Relaxed structures: P-3m1 Nd2O2S(01-11) on I-42d CuGaS2(101)

3 cells of Nd2O2S(01-11) on 3 of CuGaS2(101), with [10-1-1] along [1-3-1]; the film is strained by +4.4% and −1.2% in the plane and −0.7% along its normal. The learned potential PET-MAD placed the film on the substrate, for up to three pairs of terminations. DFT then relaxed up to 6 Å on each side of the interface, with the rest of the substrate held and the rest of the film rigid, and the same atoms of each slab alone.

The interface (30 Cu, 30 Ga, 36 Nd, 36 O and 78 S atoms), relaxed in r2SCAN+rVV10:
210
Lattice="7.9583 5.8653 0 -7.9583 5.8653 0 0 0 56" pbc="T T F"
S -6.631 5.031 7.275
S -1.326 5.031 7.275
S 3.98 5.031 7.275
S 1.266 2.735 8.262
S -1.387 8.601 8.262
S 3.919 8.601 8.262
Ga -5.686 6.636 8.401
Ga -0.381 6.636 8.401
Ga 4.925 6.636 8.401
Ga -2.661 4.394 8.955
Ga 2.645 4.394 8.955
Ga -0.008 10.259 8.955
S -3.904 6.236 9.684
S 1.401 6.236 9.684
S 6.707 6.236 9.684
Cu 0.099 2.175 10.143
Cu -2.554 8.04 10.143
Cu 2.752 8.04 10.143
S -1.339 3.873 10.785
S 3.967 3.873 10.785
S 1.314 9.738 10.785
Cu -5.339 5.646 11.366
Cu -0.033 5.646 11.366
Cu 5.272 5.646 11.366
S 1.327 1.569 11.978
S -1.326 7.435 11.978
S 3.98 7.435 11.978
Ga -2.653 3.332 12.567
Ga 2.653 3.332 12.567
Ga 0 9.197 12.567
S -3.982 5.098 13.159
S 1.324 5.098 13.159
S 6.629 5.098 13.159
Ga 0 0.999 13.75
Ga -2.653 6.865 13.75
Ga 2.653 6.865 13.75
S -1.326 2.767 14.344
S -3.979 8.632 14.344
S 1.326 8.632 14.344
Cu -5.306 4.532 14.933
Cu 0 4.532 14.933
Cu 5.306 4.532 14.933
S -6.629 6.298 15.525
S -1.324 6.298 15.525
S 3.982 6.298 15.525
Cu -2.653 2.199 16.116
Cu 2.653 2.199 16.116
Cu 0 8.065 16.116
S -3.979 3.964 16.705
S 1.326 3.964 16.705
S -1.326 9.83 16.705
Ga -2.653 5.732 17.299
Ga 2.653 5.732 17.299
Ga 0 11.597 17.299
S -1.329 1.633 17.89
S -3.982 7.498 17.89
S 1.324 7.498 17.89
Ga 0 3.399 18.482
Ga -2.653 9.264 18.482
Ga 2.653 9.264 18.482
S -6.632 5.166 19.076
S -1.326 5.166 19.076
S 3.979 5.166 19.076
Cu -5.306 6.931 19.665
Cu 0 6.932 19.665
Cu 5.306 6.931 19.665
S 1.329 2.832 20.256
S -1.324 8.698 20.256
S 3.982 8.698 20.256
Cu -2.653 4.599 20.848
Cu 2.653 4.599 20.848
Cu 0 10.464 20.848
S -3.979 6.364 21.437
S 1.326 6.364 21.437
S 6.632 6.364 21.437
Ga 0 2.266 22.031
Ga -2.653 8.131 22.031
Ga 2.653 8.131 22.031
S -1.329 4.032 22.622
S 3.977 4.032 22.622
S 1.324 9.898 22.622
Ga -5.306 5.798 23.214
Ga 0 5.798 23.214
Ga 5.306 5.799 23.214
S 1.326 1.701 23.808
S -1.326 7.566 23.808
S 3.979 7.566 23.808
Cu -2.653 3.466 24.397
Cu 2.653 3.466 24.397
Cu 0 9.331 24.397
S -3.993 5.224 24.987
S 1.33 5.223 24.996
S 6.657 5.234 24.998
Cu -2.7 7.01 25.548
Cu 0.061 1.11 25.642
Cu 2.668 6.97 25.581
S -1.312 2.879 26.124
S 1.367 8.771 26.103
S -3.992 8.785 26.187
Ga 0.012 4.609 26.77
Ga 5.347 4.632 26.788
Ga -5.325 4.68 26.775
S -1.342 6.393 27.261
S 4.049 6.431 27.302
S -6.555 6.486 27.445
Ga 0.006 8.172 27.814
Ga -2.588 2.356 27.941
Ga 2.797 2.373 28.092
S -3.965 4.121 28.545
S 1.259 4.044 28.639
Cu 2.371 6 28.611
S -1.248 9.948 28.564
Cu -0.3 0.24 28.805
Cu -2.898 6.104 28.826
S 1.057 7.464 29.614
S -1.571 1.766 29.813
S -3.86 7.79 29.893
Cu 2.912 8.682 29.876
Cu -0.367 3.634 30.212
Cu -1.781 8.529 30.353
O 2.759 4.347 31.831
O 2.923 8.237 31.766
O -5.315 6.183 31.988
Nd 1.727 2.338 32.336
S -0.696 4.407 32.284
Nd 1.74 6.268 32.304
S -0.829 8.258 32.369
Nd 1.664 10.139 32.419
S 7.278 6.184 32.552
Nd -2.911 2.338 32.669
Nd 4.893 4.328 32.73
Nd -3.126 6.268 32.673
O -4.029 4.266 33.474
O 3.896 6.314 33.459
O -4.097 8.221 33.467
O 1.164 2.385 34.614
O 1.153 6.286 34.584
O 1.175 10.129 34.664
Nd 0.068 0.398 35.339
Nd 0.068 4.318 35.345
Nd 0.035 8.204 35.365
S -2.244 2.36 35.521
S 5.662 4.3 35.536
S -2.272 6.259 35.496
Nd -4.585 4.301 35.71
Nd 3.354 6.286 35.7
Nd -4.615 8.232 35.715
O 2.232 4.339 36.413
O -5.702 6.272 36.411
O 2.24 8.214 36.428
O -0.417 0.382 37.667
O -0.417 4.292 37.667
O -0.417 8.202 37.667
Nd -1.555 2.293 38.408
Nd -1.555 6.203 38.408
Nd -1.555 10.113 38.408
S -3.865 4.309 38.558
S 4.093 6.264 38.558
S -3.865 8.22 38.558
Nd 1.781 4.363 38.709
Nd -6.177 6.319 38.709
Nd 1.781 8.274 38.709
O 0.646 2.365 39.453
O 0.646 6.275 39.453
O 0.646 10.185 39.453
O -2.026 2.337 40.706
O -2.026 6.247 40.706
O -2.026 10.157 40.706
Nd -3.164 4.248 41.447
Nd 4.795 6.203 41.447
Nd -3.164 8.158 41.447
S 2.484 4.309 41.596
S -5.474 6.264 41.596
S 2.484 8.22 41.596
Nd 0.172 2.408 41.748
Nd 0.172 6.319 41.748
Nd 0.172 10.229 41.748
O -0.963 4.32 42.492
O 6.995 6.275 42.492
O -0.963 8.23 42.492
O -3.6 4.299 43.796
O 4.358 6.254 43.796
O -3.6 8.209 43.796
Nd 3.22 4.299 44.526
Nd -4.738 6.255 44.526
Nd 3.22 8.21 44.526
S 0.893 2.355 44.716
S 0.893 6.265 44.716
S 0.893 10.176 44.716
Nd -1.421 4.311 44.906
Nd 6.537 6.266 44.906
Nd -1.421 8.221 44.906
O -2.565 2.349 45.67
O 5.393 4.305 45.67
O -2.565 6.26 45.67
O 2.706 4.305 46.818
O -5.252 6.261 46.818
O 2.706 8.216 46.818
Nd 1.639 2.349 47.602
Nd 1.639 6.259 47.602
Nd 1.639 10.169 47.602
S -0.654 4.308 47.925
S 7.305 6.263 47.925
S -0.653 8.218 47.925
Nd -3.071 2.351 48.003
Nd 4.887 4.306 48.003
Nd -3.071 6.262 48.003
O -4.193 4.305 48.578
O 3.765 6.26 48.578
O -4.193 8.216 48.578

The strained slab of P-3m1 Nd2O2S(01-11) alone (36 Nd, 36 O and 18 S atoms), relaxed in r2SCAN+rVV10:
90
Lattice="7.9583 5.8653 0 -7.9583 5.8653 0 0 0 30.24" pbc="T T F"
O 2.843 4.307 6.803
O -5.115 6.262 6.803
O 2.843 8.217 6.803
Nd 1.765 2.352 7.38
S -0.703 4.307 7.433
Nd 1.765 6.262 7.38
S 7.255 6.262 7.433
S -0.703 8.217 7.433
Nd 1.765 10.172 7.38
Nd -2.986 2.352 7.779
Nd 4.973 4.307 7.779
Nd -2.986 6.262 7.779
O -4.047 4.307 8.515
O 3.912 6.262 8.515
O -4.047 8.217 8.515
O 1.2 2.354 9.645
O 1.2 6.264 9.646
O 1.2 10.174 9.646
Nd 0.073 0.394 10.359
Nd 0.073 4.304 10.359
Nd 0.073 8.214 10.359
S -2.26 2.35 10.57
S 5.698 4.305 10.57
S -2.26 6.26 10.57
Nd -4.592 4.315 10.759
Nd 3.366 6.27 10.759
Nd -4.592 8.225 10.759
O 2.255 4.317 11.458
O -5.703 6.272 11.458
O 2.255 8.227 11.458
O -0.401 0.379 12.709
O -0.401 4.29 12.709
O -0.401 8.2 12.709
Nd -1.539 2.29 13.45
Nd -1.539 6.201 13.45
Nd -1.539 10.111 13.45
S -3.849 4.307 13.599
S 4.109 6.262 13.599
S -3.849 8.217 13.599
Nd 1.797 4.361 13.751
Nd -6.161 6.316 13.751
Nd 1.797 8.271 13.751
O 0.662 2.362 14.494
O 0.662 6.273 14.494
O 0.662 10.183 14.494
O -2.01 2.334 15.747
O -2.01 6.245 15.747
O -2.01 10.155 15.747
Nd -3.148 4.245 16.488
Nd 4.811 6.201 16.488
Nd -3.148 8.156 16.488
S 2.5 4.307 16.638
S -5.458 6.262 16.638
S 2.5 8.217 16.638
Nd 0.188 2.406 16.789
Nd 0.188 6.316 16.789
Nd 0.188 10.226 16.789
O -0.947 4.317 17.533
O 7.011 6.273 17.533
O -0.947 8.228 17.533
O -3.584 4.297 18.838
O 4.374 6.252 18.838
O -3.584 8.207 18.838
Nd 3.236 4.297 19.568
Nd -4.722 6.252 19.568
Nd 3.236 8.207 19.568
S 0.909 2.353 19.757
S 0.909 6.263 19.757
S 0.909 10.173 19.757
Nd -1.405 4.308 19.947
Nd 6.553 6.263 19.947
Nd -1.405 8.219 19.947
O -2.549 2.347 20.712
O 5.409 4.302 20.712
O -2.549 6.258 20.712
O 2.722 4.303 21.86
O -5.236 6.258 21.86
O 2.722 8.213 21.86
Nd 1.655 2.346 22.643
Nd 1.655 6.256 22.643
Nd 1.655 10.167 22.643
Nd -3.055 2.349 23.045
S -0.638 4.306 22.967
Nd 4.903 4.304 23.045
Nd -3.055 6.259 23.045
S 7.321 6.261 22.967
S -0.637 8.216 22.967
O -4.177 4.303 23.619
O 3.781 6.258 23.619
O -4.177 8.213 23.619

The interface (30 Cu, 30 Ga, 36 Nd, 36 O and 78 S atoms), relaxed in r2SCAN+rVV10:
210
Lattice="7.9583 5.8653 0 -7.9583 5.8653 0 0 0 56" pbc="T T F"
S -1.647 1.563 7.209
S -4.299 7.428 7.209
S 1.006 7.428 7.209
Cu -0.073 0.267 7.763
Cu -2.726 6.132 7.763
Cu 2.58 6.132 7.763
Cu -0.305 2.854 8.415
Cu -2.958 8.719 8.415
Cu 2.348 8.719 8.415
S -6.537 4.95 8.715
S -1.231 4.95 8.715
S 4.074 4.95 8.715
Ga -5.22 6.821 9.166
Ga 0.085 6.821 9.166
Ga 5.391 6.821 9.166
S 1.361 2.685 9.872
S -1.292 8.55 9.872
S 4.013 8.55 9.872
Ga -2.66 4.486 10.461
Ga 2.645 4.486 10.461
Ga -0.008 10.351 10.461
S -3.987 6.245 11.046
S 1.318 6.245 11.046
S 6.624 6.245 11.046
Cu 0.001 2.138 11.623
Cu -2.652 8.004 11.623
Cu 2.654 8.004 11.623
S -1.324 3.899 12.222
S 3.982 3.899 12.222
S 1.329 9.764 12.222
Cu -5.306 5.665 12.814
Cu 0 5.665 12.814
Cu 5.306 5.665 12.814
S 1.326 1.565 13.403
S -1.326 7.43 13.403
S 3.979 7.43 13.403
Ga -2.653 3.332 13.997
Ga 2.653 3.332 13.997
Ga 0 9.197 13.997
S -3.982 5.098 14.588
S 1.324 5.098 14.588
S 6.629 5.098 14.588
Ga 0 0.999 15.18
Ga -2.653 6.865 15.18
Ga 2.653 6.865 15.18
S -1.326 2.767 15.773
S -3.979 8.632 15.773
S 1.326 8.632 15.773
Cu -5.306 4.532 16.363
Cu 0 4.532 16.363
Cu 5.306 4.532 16.363
S -6.629 6.298 16.954
S -1.324 6.298 16.954
S 3.982 6.298 16.954
Cu -2.653 2.199 17.546
Cu 2.653 2.199 17.546
Cu 0 8.065 17.546
S -3.979 3.964 18.135
S 1.326 3.964 18.135
S -1.326 9.83 18.135
Ga -2.653 5.732 18.729
Ga 2.653 5.732 18.729
Ga 0 11.597 18.729
S -1.329 1.633 19.32
S -3.982 7.498 19.32
S 1.324 7.498 19.32
Ga 0 3.399 19.912
Ga -2.653 9.264 19.912
Ga 2.653 9.264 19.912
S -6.632 5.166 20.505
S -1.326 5.166 20.505
S 3.979 5.166 20.505
Cu -5.306 6.931 21.094
Cu 0 6.932 21.094
Cu 5.306 6.931 21.094
S 1.329 2.832 21.686
S -1.324 8.698 21.686
S 3.982 8.698 21.686
Cu -2.653 4.599 22.277
Cu 2.653 4.599 22.277
Cu 0 10.464 22.277
S -3.979 6.364 22.867
S 1.326 6.364 22.867
S 6.632 6.364 22.867
Ga 0 2.266 23.46
Ga -2.653 8.131 23.46
Ga 2.653 8.131 23.46
S -1.329 4.032 24.052
S 3.977 4.032 24.052
S 1.324 9.898 24.052
Ga 0.013 5.789 24.627
Ga 5.325 5.79 24.641
Ga -5.298 5.794 24.661
S 4.014 7.549 25.228
S -1.322 7.555 25.228
S 1.301 1.677 25.261
Cu 2.655 3.433 25.836
Cu -2.642 3.461 25.862
Cu 0.008 9.321 25.866
S -3.982 5.232 26.445
S 1.359 5.24 26.376
S 6.615 5.226 26.433
Cu -2.622 6.968 27.031
Cu 0.003 1.129 27.099
Cu 2.874 6.829 27.093
S 1.58 8.694 27.403
S -3.944 8.746 27.586
S -1.36 2.888 27.671
Ga -0.016 4.7 28.116
Ga -5.307 4.694 28.258
Ga 5.273 4.732 28.265
Ga -0.279 8.281 28.485
Ga 2.192 2.456 28.821
S -1.343 6.384 28.831
S -6.733 6.345 28.934
S 4.015 6.432 29.025
Ga -2.649 2.421 29.554
S -1.129 9.856 29.716
S 1.305 4.167 29.853
S -4.108 4.11 30.049
O -2.013 2.275 31.268
O -2.229 6.232 31.994
O 5.603 4.344 32.175
Nd -1.121 4.319 32.344
Nd 6.806 6.212 32.406
S 1.167 6.282 32.524
Nd -1.253 8.223 32.457
S 1.298 2.262 32.585
S 1.135 10.166 32.572
Nd 3.343 8.235 32.713
Nd -4.406 6.18 32.774
Nd 3.461 4.321 32.853
O -3.321 4.125 33.434
O 4.574 6.463 33.455
O -3.448 8.163 33.546
O -0.664 4.266 34.63
O 7.264 6.27 34.676
O -0.704 8.193 34.723
Nd 0.46 2.331 35.387
Nd 0.418 6.249 35.395
Nd 0.413 10.159 35.404
S 2.791 4.321 35.594
S -5.158 6.201 35.581
S 2.738 8.212 35.561
Nd -2.846 4.252 35.727
Nd 5.097 6.275 35.733
Nd -2.868 8.182 35.775
O -1.743 2.332 36.477
O -1.753 6.201 36.47
O -1.769 10.168 36.475
O 0.916 2.35 37.72
O 0.916 6.261 37.72
O 0.916 10.171 37.72
Nd 2.053 4.349 38.461
Nd -5.905 6.305 38.461
Nd 2.054 8.26 38.461
S -3.595 4.288 38.611
S 4.364 6.243 38.611
S -3.595 8.198 38.611
Nd -1.283 2.279 38.762
Nd -1.282 6.189 38.762
Nd -1.282 10.099 38.762
O -0.147 0.367 39.506
O -0.147 4.277 39.506
O -0.147 8.188 39.506
O 2.525 4.306 40.759
O -5.433 6.261 40.759
O 2.525 8.216 40.759
Nd -4.296 4.349 41.5
Nd 3.663 6.305 41.5
Nd -4.296 8.26 41.5
S -1.986 2.333 41.649
S -1.986 6.243 41.649
S -1.985 10.153 41.649
Nd 0.327 0.324 41.801
Nd 0.327 4.234 41.801
Nd 0.327 8.144 41.801
O 1.462 2.322 42.545
O 1.462 6.233 42.545
O 1.462 10.143 42.545
O -3.859 4.298 43.849
O 4.099 6.253 43.849
O -3.859 8.209 43.849
Nd -2.722 2.343 44.58
Nd 5.237 4.298 44.58
Nd -2.721 6.253 44.58
S -0.394 0.377 44.769
S -0.394 4.287 44.769
S -0.394 8.197 44.769
Nd 1.92 2.332 44.959
Nd 1.92 6.242 44.959
Nd 1.92 10.152 44.959
O 3.064 4.293 45.723
O -4.894 6.248 45.723
O 3.064 8.203 45.723
O -2.208 2.337 46.871
O 5.751 4.292 46.871
O -2.208 6.247 46.871
Nd -1.14 4.294 47.655
Nd 6.818 6.249 47.655
Nd -1.14 8.204 47.655
S 1.152 2.334 47.978
S 1.152 6.244 47.978
S 1.152 10.155 47.978
Nd 3.57 4.291 48.056
Nd -4.388 6.246 48.056
Nd 3.57 8.201 48.056
O -3.267 4.292 48.631
O 4.692 6.247 48.631
O -3.267 8.202 48.631
